Relaxed surfaces of Hf6Si4Ge4SbTe (Pmm2)

Miller indices refer to the conventional cell with roughly a = 3.7 Å, b = 3.8 Å, c = 20.9 Å. A slab's termination, or an adsorbate's site, needn't be the most stable one. Unless it was free, the lattice is the bulk crystal's, which may come from another functional.

A (001) slab (4 Ge, 6 Hf, 1 Sb, 4 Si and 1 Te atoms), relaxed in r2SCAN with the first 8 atoms held:
16
Lattice="3.7507 0 0 0 3.7676 0 0 0 33.7953" pbc="T T F"
Hf 0 1.884 12.983
Si 1.875 0 13.736
Si 0 0 15.266
Hf 1.875 1.884 15.879
Hf 0 0 17.958
Si 1.875 1.884 18.574
Si 0 1.884 20.11
Hf 1.875 0 20.846
Te 0 1.884 7.35
Hf 1.875 0 8.704
Ge 0 0 10.804
Ge 1.875 1.884 10.81
Ge 0 0 23.027
Ge 1.875 1.884 23.045
Hf 0 1.884 25.188
Sb 1.875 0 26.398

A (113) slab (20 Ge, 30 Hf, 5 Sb, 20 Si and 5 Te atoms), relaxed in r2SCAN with the first 28 atoms held:
80
Lattice="5.3163 0 0 2.6224 22.3369 0 0 0 26.4991" pbc="T T F"
Te 4.005 9.266 11.123
Ge 2.67 12.83 11.063
Ge 5.328 12.837 11.065
Hf 5.316 20.458 11.133
Si 2.658 21.034 11.352
Hf 1.347 10.383 11.55
Hf 1.359 5.333 12.466
Si 2.67 16.995 12.654
Ge 2.694 2.851 12.94
Ge 5.352 2.867 12.946
Sb 4.017 6.384 12.867
Hf 5.328 17.567 12.873
Hf 4.005 14.388 13.081
Si 6.651 21.994 13.142
Si 6.663 15.091 13.35
Hf 1.371 0.345 13.405
Ge 2.682 11.888 13.548
Ge 5.34 11.881 13.546
Te 1.359 8.317 13.606
Hf 2.67 19.509 13.616
Si 5.328 20.085 13.835
Hf 4.017 9.434 14.033
Hf 4.029 4.384 14.949
Si 5.34 16.046 15.137
Ge 2.706 1.918 15.429
Ge 5.364 1.902 15.423
Sb 1.371 5.435 15.35
Hf 2.682 16.618 15.356
Sb 4.002 7.395 7.044
Si 2.653 18.828 7.649
Hf 1.342 7.141 7.703
Ge 2.688 4.618 7.865
Ge 5.326 4.607 7.879
Si 4.025 1.42 8.069
Hf 5.253 19.337 8.102
Si 6.591 16.958 8.259
Te 1.342 10.238 8.351
Hf 3.936 16.321 8.357
Ge 2.648 13.788 8.541
Ge 5.274 13.789 8.478
Hf 1.361 2.141 8.553
Hf 2.603 21.328 8.747
Si 5.254 21.948 8.657
Hf 3.995 11.367 9.137
Hf 4.012 6.258 9.972
Si 5.327 17.872 10.247
Ge 2.672 3.821 10.42
Ge 5.345 3.805 10.437
Sb 1.354 7.383 10.41
Hf 2.651 18.497 10.424
Hf 6.639 15.353 10.636
Si 1.382 0.534 10.653
Hf 4.012 1.264 10.891
Si 3.982 15.968 10.921
Hf 6.67 13.48 15.582
Si 4.011 21.123 15.582
Si 3.987 14.219 15.838
Hf 6.672 21.741 15.849
Te 4.025 7.285 16.127
Ge 2.692 10.93 16.069
Ge 5.35 10.942 16.073
Hf 5.342 18.591 16.071
Si 2.667 19.216 16.243
Hf 1.366 8.482 16.549
Hf 1.383 3.455 17.35
Hf 5.397 15.754 17.745
Si 2.744 15.137 17.849
Hf 4.006 12.599 17.915
Ge 2.718 0.969 17.976
Ge 5.406 0.966 17.984
Sb 4.041 3.877 18.194
Si 6.716 20.125 18.237
Hf 4.048 20.756 18.156
Si 6.671 13.317 18.396
Hf 2.743 17.749 18.385
Ge 2.698 10.163 18.595
Ge 5.353 10.17 18.638
Hf 4.049 7.788 18.812
Si 5.338 18.25 18.848
Te 1.39 6.631 18.996

A (112) slab (16 Ge, 24 Hf, 4 Sb, 16 Si and 4 Te atoms), relaxed in r2SCAN with the first 24 atoms held:
64
Lattice="5.3163 0 0 -0.0238 21.5316 0 0 0 25.0607" pbc="T T F"
Hf 0 21.224 10.832
Hf 1.335 16.074 10.892
Si 2.682 0.289 10.984
Si 3.993 16.804 11.078
Hf 4.005 7.009 11.325
Sb 1.347 8.099 11.603
Ge 0.012 13.645 11.644
Ge 2.67 13.638 11.643
Ge 0.024 4.598 12.082
Ge 2.682 4.615 12.087
Te 4.005 10.105 12.114
Hf 1.347 11.263 12.409
Si 1.359 1.449 12.652
Si 2.67 17.959 12.744
Hf 4.017 2.163 12.833
Hf 0.012 18.553 12.895
Hf 2.67 20.567 13.408
Hf 4.005 15.418 13.468
Si 0.012 21.164 13.56
Si 1.347 16.147 13.654
Hf 1.359 6.353 13.901
Sb 4.017 7.443 14.179
Ge 0.024 12.982 14.219
Ge 2.682 12.989 14.22
Si 1.359 2.653 7.445
Si 2.664 19.223 7.538
Hf 4.005 3.328 7.913
Hf 5.262 19.772 7.936
Si 5.292 0.889 8.2
Sb 4.001 7.872 8.18
Hf 2.643 0.296 8.356
Si 1.287 17.43 8.358
Hf 3.948 16.796 8.512
Hf 1.352 7.656 8.912
Ge 2.664 14.297 9.018
Ge 5.276 14.288 8.954
Te 1.339 10.772 9.268
Ge 2.701 5.264 9.421
Ge 0.011 5.243 9.452
Hf 3.994 11.957 9.902
Si 4.03 2.034 10.116
Si 0.034 18.566 10.236
Hf 1.34 2.748 10.284
Hf 2.665 19.199 10.339
Ge 2.692 3.937 14.589
Ge 0.03 3.921 14.674
Te 1.356 9.361 14.752
Hf 4.016 10.602 15.026
Hf 1.434 1.459 15.346
Hf 2.745 17.916 15.371
Si 4.092 0.796 15.456
Si 0.086 17.321 15.519
Hf 0.081 19.971 15.834
Hf 1.352 14.827 15.924
Si 2.694 20.508 16.223
Si 4.011 15.59 16.294
Hf 4.004 5.672 16.383
Ge 0.033 12.502 16.809
Ge 2.676 12.501 16.866
Ge 2.824 3.208 17.038
Ge 0.123 3.24 17.213
Sb 1.336 5.992 17.327
Hf 1.365 10.177 17.355
Te 4.013 9.035 17.693

A (111) slab (16 Ge, 24 Hf, 4 Sb, 16 Si and 4 Te atoms), relaxed in r2SCAN with the first 24 atoms held:
64
Lattice="5.3163 0 0 2.6462 21.0336 0 0 0 25.0552" pbc="T T F"
Si 4.005 2.659 11.087
Hf 1.347 3.389 11.18
Ge 2.67 14.297 11.23
Ge 5.328 14.304 11.231
Hf 4.005 7.679 11.727
Si 2.67 18.72 11.794
Sb 1.347 8.795 11.869
Hf 5.328 19.328 11.871
Hf 5.34 0.357 12.134
Te 4.005 10.848 12.131
Si 2.682 0.967 12.212
Hf 6.663 12.034 12.282
Ge 2.682 5.397 12.776
Ge 5.34 5.379 12.774
Hf 4.005 16.287 12.823
Si 6.663 17.034 12.919
Si 1.359 2.323 13.724
Hf 4.017 3.054 13.817
Ge 2.682 13.968 13.868
Ge 5.34 13.961 13.867
Hf 1.359 7.343 14.364
Si 5.34 18.384 14.43
Sb 4.017 8.459 14.506
Hf 2.682 18.992 14.508
Ge 5.332 5.949 7.595
Ge 2.633 5.95 7.639
Si 6.637 17.772 7.634
Hf 3.979 17.001 7.842
Sb 4.005 8.548 8.273
Si 1.346 2.917 8.368
Ge 5.286 14.64 8.529
Hf 4.004 3.716 8.644
Ge 2.653 14.634 8.602
Si 5.279 19.157 8.987
Hf 1.347 7.97 9.175
Te 6.657 11.18 9.271
Hf 2.626 19.605 9.328
Si 5.273 1.29 9.371
Hf 2.62 0.766 9.583
Hf 3.992 12.413 9.722
Ge 2.682 5.705 10.187
Ge 5.342 5.71 10.177
Hf 6.642 16.673 10.249
Si 4.013 17.379 10.368
Hf 2.697 0.029 14.74
Si 5.328 0.657 14.774
Te 1.355 10.432 14.811
Hf 4.014 11.687 14.941
Hf 6.719 16.037 15.439
Ge 2.703 5.053 15.509
Ge 5.401 5.045 15.628
Si 4.068 16.678 15.736
Hf 1.42 2.621 16.288
Si 4.081 1.985 16.501
Ge 5.366 13.76 16.468
Ge 2.727 13.769 16.584
Hf 4.005 7.155 16.889
Hf 5.394 18.748 16.981
Si 2.691 18.05 17.149
Hf 2.738 20.722 17.199
Hf 6.722 11.529 17.3
Si 2.685 0.332 17.546
Sb 1.344 7.121 17.644
Te 4.044 10.346 17.767

A (110) slab (16 Ge, 24 Hf, 4 Sb, 16 Si and 4 Te atoms), relaxed in r2SCAN with the first 24 atoms held:
64
Lattice="5.3163 0 0 0 20.865 0 0 0 25.6324" pbc="T T F"
Si 4.005 3.189 11.487
Hf 1.347 3.925 11.487
Hf 4.005 8.249 11.487
Sb 1.347 9.374 11.487
Te 4.005 11.443 11.487
Hf 1.347 12.639 11.487
Hf 4.005 16.926 11.487
Si 1.347 17.679 11.487
Hf 0.024 1.037 12.816
Si 2.682 1.652 12.816
Ge 0.024 6.099 12.816
Ge 2.682 6.117 12.816
Ge 0.024 14.751 12.816
Ge 2.682 14.758 12.816
Si 0.024 19.21 12.816
Hf 2.682 19.823 12.816
Si 1.359 3.189 14.145
Hf 4.017 3.925 14.145
Hf 1.359 8.249 14.145
Sb 4.017 9.374 14.145
Te 1.359 11.443 14.145
Hf 4.017 12.639 14.145
Hf 1.359 16.926 14.145
Si 4.017 17.679 14.145
Si 2.699 1.674 7.464
Si 0.046 19.198 7.463
Hf 5.297 0.993 7.724
Hf 2.642 19.875 7.726
Sb 3.999 9.226 8.438
Te 1.336 11.578 8.517
Si 1.302 3.21 8.679
Si 3.964 17.657 8.671
Hf 3.957 3.803 8.983
Hf 1.336 8.374 8.962
Hf 3.981 12.56 9.005
Hf 1.304 17.061 8.978
Ge 2.651 14.763 9.93
Ge 2.673 6.103 10.019
Ge 5.297 6.116 9.981
Ge 0.001 14.77 10.055
Hf 2.683 1.025 10.2
Si 0.051 1.683 10.242
Si 2.713 19.182 10.241
Hf 0.03 19.837 10.203
Hf 2.753 1.113 15.399
Ge 2.682 6.099 15.406
Hf 0.15 19.802 15.37
Ge 0.02 6.101 15.451
Ge 0.006 14.783 15.476
Ge 2.684 14.779 15.495
Si 0.101 1.628 15.669
Si 2.844 19.284 15.672
Hf 1.363 3.927 16.697
Hf 4 8.22 16.72
Hf 1.282 12.716 16.71
Hf 4.155 16.952 16.686
Si 1.395 17.877 16.838
Si 4.021 3.102 16.879
Te 3.93 11.465 17.037
Sb 1.344 8.691 17.669
Ge 0.035 6.012 18.045
Ge 2.733 6.02 17.951
Ge 5.292 14.666 18.101
Ge 2.162 15.789 18.066

A (112) slab (16 Ge, 24 Hf, 4 Sb, 16 Si and 4 Te atoms), relaxed in r2SCAN with the first 27 atoms held:
64
Lattice="5.3163 0 0 -0.0238 21.5316 0 0 0 25.393" pbc="T T F"
Hf 2.67 20.567 10.74
Hf 4.005 15.418 10.8
Si 0.012 21.164 10.892
Si 1.347 16.147 10.986
Hf 1.359 6.353 11.233
Sb 4.017 7.443 11.511
Ge 0.024 12.982 11.551
Ge 2.682 12.989 11.552
Ge 2.694 3.942 11.99
Ge 0.036 3.959 11.995
Te 1.359 9.448 12.022
Hf 4.017 10.607 12.317
Si 4.029 0.793 12.56
Hf 1.371 1.506 12.741
Si 0.024 17.302 12.652
Hf 2.682 17.896 12.803
Hf 0.024 19.911 13.316
Hf 1.359 14.762 13.376
Si 2.682 20.508 13.468
Si 4.017 15.491 13.562
Hf 4.029 5.697 13.809
Sb 1.371 6.786 14.087
Ge 0.036 12.332 14.128
Ge 2.694 12.326 14.127
Ge 0.048 3.285 14.566
Ge 2.706 3.303 14.571
Te 4.029 8.792 14.598
Si 0.016 18.574 7.447
Hf 2.609 19.172 7.861
Sb 1.352 7.15 8.132
Si 2.685 0.288 8.231
Si 3.937 16.798 8.283
Hf 5.271 21.108 8.311
Hf 1.287 16.148 8.42
Hf 4.003 6.95 8.837
Ge 0.011 13.642 8.93
Ge 2.627 13.63 8.865
Te 4.016 10.097 9.176
Ge 0.002 4.484 9.4
Ge 2.63 4.494 9.384
Si 1.309 1.479 9.799
Hf 1.35 11.299 9.805
Si 2.697 17.919 10.148
Hf 3.969 2.07 10.159
Hf 0.01 18.541 10.26
Hf 1.372 9.957 14.932
Si 1.358 0.145 15.062
Hf 4.046 0.848 15.243
Hf 0.09 17.214 15.279
Si 2.753 16.666 15.447
Hf 4.023 14.164 15.828
Hf 2.737 19.355 15.816
Si 1.368 14.924 16.203
Si 0.081 19.752 16.217
Hf 1.402 5.065 16.301
Ge 2.719 11.825 16.715
Ge 0.038 11.828 16.775
Sb 4.061 5.722 17.017
Ge 0.077 2.667 17.218
Ge 2.731 2.685 17.154
Hf 4.057 9.468 17.239
Hf 1.399 0.23 17.619
Te 1.395 8.406 17.578
Si 4.038 20.981 17.716

A (111) slab (16 Ge, 24 Hf, 4 Sb, 16 Si and 4 Te atoms), relaxed in r2SCAN with the first 24 atoms held:
64
Lattice="5.3163 0 0 2.6462 21.0336 0 0 0 25.5494" pbc="T T F"
Si 4.005 2.659 11.087
Hf 1.347 3.389 11.18
Ge 2.67 14.297 11.23
Ge 5.328 14.304 11.231
Hf 4.005 7.679 11.727
Si 2.67 18.72 11.794
Sb 1.347 8.795 11.869
Hf 5.328 19.328 11.871
Hf 5.34 0.357 12.134
Te 4.005 10.848 12.131
Si 2.682 0.967 12.212
Hf 6.663 12.034 12.282
Ge 2.682 5.397 12.776
Ge 5.34 5.379 12.774
Hf 4.005 16.287 12.823
Si 6.663 17.034 12.919
Si 1.359 2.323 13.724
Hf 4.017 3.054 13.817
Ge 2.682 13.968 13.868
Ge 5.34 13.961 13.867
Hf 1.359 7.343 14.364
Si 5.34 18.384 14.43
Sb 4.017 8.459 14.506
Hf 2.682 18.992 14.508
Si 6.641 17.745 7.637
Ge 5.215 6.058 7.729
Hf 3.984 16.995 7.842
Si 1.36 2.917 8.392
Sb 3.92 8.533 8.529
Ge 5.29 14.637 8.522
Ge 2.654 14.633 8.602
Hf 4.009 3.722 8.697
Si 5.286 19.144 8.983
Hf 1.255 7.988 9.167
Si 5.279 1.274 9.342
Te 6.668 11.214 9.282
Hf 2.635 19.589 9.322
Hf 2.624 0.741 9.587
Hf 3.999 12.404 9.722
Ge 2.67 5.718 10.117
Ge 5.352 5.694 10.215
Hf 6.644 16.667 10.259
Si 4.017 17.375 10.37
Hf 2.712 0.03 14.74
Si 5.339 0.665 14.783
Te 1.364 10.436 14.827
Hf 4.028 11.696 14.955
Ge 2.704 5.037 15.327
Hf 6.727 16.056 15.435
Ge 5.382 5.022 15.496
Si 4.074 16.68 15.74
Hf 1.439 2.693 16.353
Si 4.085 1.994 16.516
Ge 2.733 13.803 16.549
Ge 5.386 13.792 16.457
Hf 3.969 6.975 16.925
Hf 5.407 18.747 16.979
Si 2.704 18.053 17.153
Hf 2.748 20.73 17.202
Hf 6.745 11.555 17.312
Si 2.702 0.319 17.54
Sb 1.329 7.453 17.659
Ge 2.624 4.781 17.829
Te 4.084 10.523 17.815

A (110) slab (16 Ge, 24 Hf, 4 Sb, 16 Si and 4 Te atoms), relaxed in r2SCAN with the first 32 atoms held:
64
Lattice="5.3163 0 0 0 20.865 0 0 0 24.3033" pbc="T T F"
Si 4.005 3.189 10.158
Hf 1.347 3.925 10.158
Hf 4.005 8.249 10.158
Sb 1.347 9.374 10.158
Te 4.005 11.443 10.158
Hf 1.347 12.639 10.158
Hf 4.005 16.926 10.158
Si 1.347 17.679 10.158
Hf 0.024 1.037 11.487
Si 2.682 1.652 11.487
Ge 0.024 6.099 11.487
Ge 2.682 6.117 11.487
Ge 0.024 14.751 11.487
Ge 2.682 14.758 11.487
Si 0.024 19.21 11.487
Hf 2.682 19.823 11.487
Si 1.359 3.189 12.816
Hf 4.017 3.925 12.816
Hf 1.359 8.249 12.816
Sb 4.017 9.374 12.816
Te 1.359 11.443 12.816
Hf 4.017 12.639 12.816
Hf 1.359 16.926 12.816
Si 4.017 17.679 12.816
Hf 2.694 1.037 14.145
Si 0.036 1.652 14.145
Ge 0.036 6.117 14.145
Ge 2.694 6.099 14.145
Ge 0.036 14.758 14.145
Ge 2.694 14.751 14.145
Si 2.694 19.21 14.145
Hf 0.036 19.823 14.145
Sb 4.004 9.243 7.105
Te 1.342 11.575 7.172
Si 1.339 3.117 7.439
Si 3.999 17.745 7.435
Hf 1.345 8.38 7.638
Hf 3.996 3.889 7.717
Hf 3.994 12.55 7.679
Hf 1.338 16.978 7.719
Si 5.281 1.589 8.624
Si 2.624 19.275 8.62
Ge 2.672 6.13 8.72
Ge 5.305 6.133 8.686
Ge 0.007 14.743 8.72
Ge 2.661 14.742 8.681
Hf 2.625 1.094 8.911
Hf 5.285 19.767 8.914
Hf 1.424 3.852 15.445
Hf 4.021 8.227 15.409
Hf 1.374 12.756 15.449
Hf 4.062 17.036 15.422
Si 4.086 3.196 15.676
Te 4.022 11.451 15.709
Si 1.416 17.578 15.724
Sb 1.359 8.702 16.321
Hf 0.096 0.988 16.646
Hf 2.744 19.853 16.648
Ge 0.09 6.011 16.734
Ge 2.793 5.99 16.696
Ge 2.775 14.864 16.717
Ge 0.132 14.98 16.718
Si 2.702 1.652 16.903
Si 0.042 19.194 16.889
